Relaxed structures: Fm-3m SnTe(100) on Pnma GeS(100)

4 cells of SnTe(100) on 5 of GeS(100), with [011] along [001]; the film is strained by +0.5% and −1.6% in the plane and +0.3% along its normal. The learned potential PET-MAD placed the film on the substrate, for up to three pairs of terminations. DFT then relaxed up to 6 Å on each side of the interface, with the rest of the substrate held and the rest of the film rigid, and the same atoms of each slab alone.

The strained slab of Fm-3m SnTe(100) alone (28 Sn and 28 Te atoms), relaxed in r2SCAN+rVV10:
56
Lattice="0 4.4093 0 -18.0104 0 0 0 0 33.6" pbc="T T F"
Te -13.689 1.923 7.316
Te -9.187 1.923 7.314
Te -4.684 1.923 7.315
Te -0.18 1.923 7.316
Sn -15.99 4.154 7.433
Sn -11.487 4.154 7.431
Sn -6.985 4.154 7.43
Sn -2.482 4.155 7.432
Sn -13.728 1.93 10.325
Sn -9.226 1.931 10.324
Sn -4.723 1.931 10.324
Sn -0.22 1.931 10.326
Te -15.99 4.131 10.409
Te -11.487 4.131 10.409
Te -6.984 4.132 10.408
Te -2.483 4.131 10.409
Te -13.725 1.93 13.625
Te -9.223 1.93 13.625
Te -4.72 1.93 13.625
Te -0.218 1.93 13.625
Sn -15.977 4.135 13.625
Sn -11.474 4.135 13.625
Sn -6.971 4.135 13.625
Sn -2.469 4.135 13.625
Sn -13.725 1.93 16.802
Sn -9.223 1.93 16.802
Sn -4.72 1.93 16.802
Sn -0.218 1.93 16.802
Te -15.977 4.135 16.802
Te -11.474 4.135 16.802
Te -6.971 4.135 16.802
Te -2.469 4.135 16.802
Te -13.725 1.93 19.979
Te -9.223 1.93 19.979
Te -4.72 1.93 19.979
Te -0.218 1.93 19.979
Sn -15.977 4.135 19.979
Sn -11.474 4.135 19.979
Sn -6.971 4.135 19.979
Sn -2.469 4.135 19.979
Te -15.991 4.128 23.207
Te -11.489 4.128 23.207
Te -6.986 4.128 23.207
Te -2.483 4.128 23.207
Sn -13.733 1.933 23.272
Sn -9.231 1.933 23.272
Sn -4.728 1.933 23.272
Sn -0.226 1.933 23.272
Sn -15.976 4.15 26.194
Sn -11.473 4.15 26.194
Sn -6.971 4.15 26.194
Sn -2.468 4.15 26.194
Te -13.735 1.926 26.301
Te -9.232 1.926 26.301
Te -4.729 1.926 26.301
Te -0.227 1.926 26.301
